Relaxed crystal structures

NbSe2 (P63/mmc), relaxed in rev-vdW-DF2:
{"group": "P6_3/mmc", "cell": {"a": 3.452, "c": 12.864}, "sites": [["Nb", "2c", "1/3", "2/3", 0.25], ["Se", "4f", "1/3", "2/3", 0.6192]]}

NbTe2 (P63/mmc), relaxed in rev-vdW-DF2:
{"group": "P6_3/mmc", "cell": {"a": 3.659, "c": 13.888}, "sites": [["Nb", "2c", "1/3", "2/3", 0.25], ["Te", "4f", "1/3", "2/3", 0.617]]}

NbS2 (P63/mmc), relaxed in rev-vdW-DF2:
{"group": "P6_3/mmc", "cell": {"a": 3.328, "c": 12.221}, "sites": [["Nb", "2c", "1/3", "2/3", 0.25], ["S", "4f", "1/3", "2/3", 0.6218]]}

TaTe2 (P63/mmc), relaxed in rev-vdW-DF2:
{"group": "P6_3/mmc", "cell": {"a": 3.67, "c": 13.907}, "sites": [["Ta", "2c", "1/3", "2/3", 0.25], ["Te", "4f", "1/3", "2/3", 0.618]]}

TaTe2 (P63/mmc), relaxed in LDA:
{"group": "P6_3/mmc", "cell": {"a": 3.597, "c": 13.578}, "sites": [["Ta", "2c", "1/3", "2/3", 0.25], ["Te", "4f", "1/3", "2/3", 0.6159]]}

TaS2 (P63/mmc), relaxed in rev-vdW-DF2:
{"group": "P6_3/mmc", "cell": {"a": 3.319, "c": 12.294}, "sites": [["Ta", "2c", "1/3", "2/3", 0.25], ["S", "4f", "1/3", "2/3", 0.6225]]}

TaS2 (P-3m1), relaxed in rev-vdW-DF2:
{"group": "P-3m1", "cell": {"a": 3.351, "c": 5.915}, "sites": [["Ta", "1a", 0, 0, 0], ["S", "2d", "1/3", "2/3", 0.2608]]}

NbTe2 (C2/m), relaxed in rev-vdW-DF2:
{"group": "C2/m", "cell": {"a": 14.713, "b": 3.645, "c": 9.391, "beta": 110.38}, "sites": [["Nb", "2a", 0, 0, 0], ["Nb", "4i", 0.3627, 0, 0.7118], ["Te", "4i", 0.0023, 0, 0.3089], ["Te", "4i", 0.2967, 0, 0.3807], ["Te", "4i", 0.3501, 0, 0.99]]}

NbTe2 (P-3m1), relaxed in rev-vdW-DF2:
{"group": "P-3m1", "cell": {"a": 3.675, "c": 6.796}, "sites": [["Nb", "1a", 0, 0, 0], ["Te", "2d", "1/3", "2/3", 0.2702]]}
